Relaxed structures: P-3m1 Tm2O2S(0001) on Fm-3m SrSe(100)

5 cells of Tm2O2S(0001) on 3 of SrSe(100), with [1-100] along [001]; the film is strained by +1.2% and −2.6% in the plane and +0.6% along its normal. The learned potential PET-MAD placed the film on the substrate, for up to three pairs of terminations. DFT then relaxed up to 6 Å on each side of the interface, with the rest of the substrate held and the rest of the film rigid, and the same atoms of each slab alone.

The interface (30 O, 15 S, 18 Se, 18 Sr and 30 Tm atoms), relaxed in r2SCAN+rVV10:
111
Lattice="4.4203 4.4203 0 -8.8405 4.4203 0 0 0 50.4" pbc="T T F"
Se 0.001 0.004 6.867
Sr -2.209 2.214 6.948
Sr 2.212 2.214 6.948
Se -4.42 4.424 6.867
Se 0.001 4.425 6.867
Sr -2.209 6.634 6.948
Sr 0.005 0.005 9.986
Se -2.21 2.214 10.011
Se 2.211 2.214 10.011
Sr -4.415 4.425 9.986
Sr 0.005 4.425 9.986
Se -2.21 6.634 10.011
Se 0 0 13.122
Sr -2.21 2.21 13.122
Sr 2.21 2.21 13.122
Se -4.42 4.42 13.122
Se 0 4.42 13.122
Sr -2.21 6.63 13.122
Sr 0 0 16.247
Se -2.21 2.21 16.247
Se 2.21 2.21 16.247
Sr -4.42 4.42 16.247
Sr 0 4.42 16.247
Se -2.21 6.63 16.247
Se -4.422 8.835 19.331
Sr -2.206 2.21 19.382
Se -4.419 4.423 19.409
Se 0.006 4.419 19.41
Sr -6.632 6.626 19.36
Sr -2.207 6.632 19.382
Sr -4.454 8.801 22.407
Se -2.13 2.16 22.503
Sr -4.485 4.418 22.543
Sr 0.003 4.35 22.544
Se -6.632 6.622 22.523
Se -2.256 6.706 22.504
O -4.728 8.522 24.973
O 0.434 3.351 25.094
O -5.478 4.843 25.092
O -3.091 2.351 25.426
O -2.056 5.737 25.425
Tm -6.267 6.983 25.458
Tm -1.005 1.762 25.663
Tm -2.647 7.823 25.66
Tm -3.561 4.354 26.064
Tm -0.054 5.267 26.066
S -7.693 5.555 27.487
S 2.081 4.621 27.618
S -4.206 6.489 27.617
S -5.108 2.92 27.749
S -1.489 3.72 27.75
Tm -2.98 2.296 29.517
Tm 0.566 3.182 29.488
Tm -5.646 4.974 29.488
Tm -2.112 5.848 29.517
Tm -4.749 8.499 29.468
O -0.925 1.688 30.071
O -3.603 4.356 30.075
O -0.052 5.225 30.075
O -6.241 7.007 30.066
O -2.72 7.903 30.071
O -2.965 2.327 31.74
O 0.571 3.211 31.74
O -5.617 4.979 31.74
O -2.081 5.863 31.74
O -4.733 8.515 31.74
Tm -0.922 1.717 32.315
Tm -3.574 4.37 32.315
Tm -0.038 5.254 32.315
Tm -6.226 7.022 32.315
Tm -2.69 7.906 32.315
S -5.046 2.897 34.16
S -1.51 3.78 34.16
S 2.026 4.665 34.16
S -7.699 5.549 34.16
S -4.162 6.433 34.16
Tm -2.981 2.309 36.006
Tm 0.555 3.193 36.006
Tm -5.633 4.962 36.006
Tm -2.097 5.846 36.006
Tm -4.749 8.498 36.006
O -0.939 1.701 36.581
O -3.591 4.353 36.581
O -0.055 5.237 36.581
O -6.243 7.005 36.581
O -2.707 7.889 36.581
O -2.965 2.327 38.253
O 0.571 3.211 38.253
O -5.617 4.979 38.253
O -2.081 5.863 38.253
O -4.733 8.515 38.253
Tm -0.926 1.716 38.883
Tm -3.578 4.368 38.883
Tm -0.042 5.252 38.883
Tm -6.23 7.02 38.883
Tm -2.694 7.904 38.883
S -5.048 2.896 40.779
S -1.512 3.779 40.779
S 2.024 4.664 40.779
S -7.701 5.548 40.779
S -4.164 6.432 40.779
Tm -2.981 2.31 42.684
Tm 0.555 3.194 42.684
Tm -5.633 4.962 42.684
Tm -2.097 5.846 42.684
Tm -4.749 8.499 42.684
O -0.934 1.706 43.316
O -3.586 4.358 43.316
O -0.05 5.242 43.316
O -6.238 7.01 43.316
O -2.702 7.894 43.316

The strained slab of P-3m1 Tm2O2S(0001) alone (30 O, 15 S and 30 Tm atoms), relaxed in r2SCAN+rVV10:
75
Lattice="4.4203 4.4203 0 -8.8405 4.4203 0 0 0 32" pbc="T T F"
O -2.978 2.31 7.06
O 0.559 3.194 7.06
O -5.63 4.963 7.06
O -2.094 5.846 7.06
O -4.746 8.499 7.06
Tm -0.927 1.709 7.658
Tm -3.579 4.361 7.658
Tm -0.043 5.245 7.658
Tm -6.231 7.014 7.658
Tm -2.695 7.898 7.658
S -5.05 2.89 9.505
S -1.514 3.774 9.505
S 2.023 4.658 9.505
S -7.702 5.542 9.505
S -4.166 6.426 9.505
Tm -2.983 2.304 11.356
Tm 0.553 3.188 11.356
Tm -5.635 4.956 11.356
Tm -2.099 5.84 11.356
Tm -4.751 8.492 11.356
O -0.939 1.696 11.929
O -3.591 4.348 11.929
O -0.055 5.233 11.929
O -6.243 7.001 11.929
O -2.707 7.885 11.929
O -2.965 2.323 13.606
O 0.572 3.207 13.606
O -5.617 4.975 13.606
O -2.08 5.859 13.606
O -4.733 8.511 13.606
Tm -0.922 1.714 14.181
Tm -3.574 4.366 14.181
Tm -0.037 5.25 14.181
Tm -6.226 7.018 14.181
Tm -2.69 7.902 14.181
S -5.046 2.893 16.026
S -1.51 3.777 16.026
S 2.026 4.661 16.026
S -7.698 5.545 16.026
S -4.162 6.429 16.026
Tm -2.98 2.306 17.872
Tm 0.556 3.19 17.872
Tm -5.633 4.958 17.872
Tm -2.096 5.842 17.872
Tm -4.749 8.494 17.872
O -0.938 1.697 18.447
O -3.59 4.349 18.447
O -0.054 5.233 18.447
O -6.243 7.001 18.447
O -2.706 7.885 18.447
O -2.965 2.323 20.119
O 0.572 3.207 20.119
O -5.617 4.975 20.119
O -2.08 5.859 20.119
O -4.733 8.511 20.119
Tm -0.925 1.712 20.749
Tm -3.578 4.364 20.749
Tm -0.041 5.248 20.749
Tm -6.23 7.016 20.749
Tm -2.694 7.9 20.749
S -5.048 2.892 22.645
S -1.512 3.776 22.645
S 2.025 4.66 22.645
S -7.7 5.544 22.645
S -4.164 6.428 22.645
Tm -2.98 2.307 24.549
Tm 0.556 3.19 24.549
Tm -5.633 4.959 24.549
Tm -2.096 5.843 24.549
Tm -4.748 8.495 24.549
O -0.934 1.702 25.182
O -3.586 4.354 25.182
O -0.05 5.238 25.182
O -6.238 7.006 25.182
O -2.702 7.89 25.182
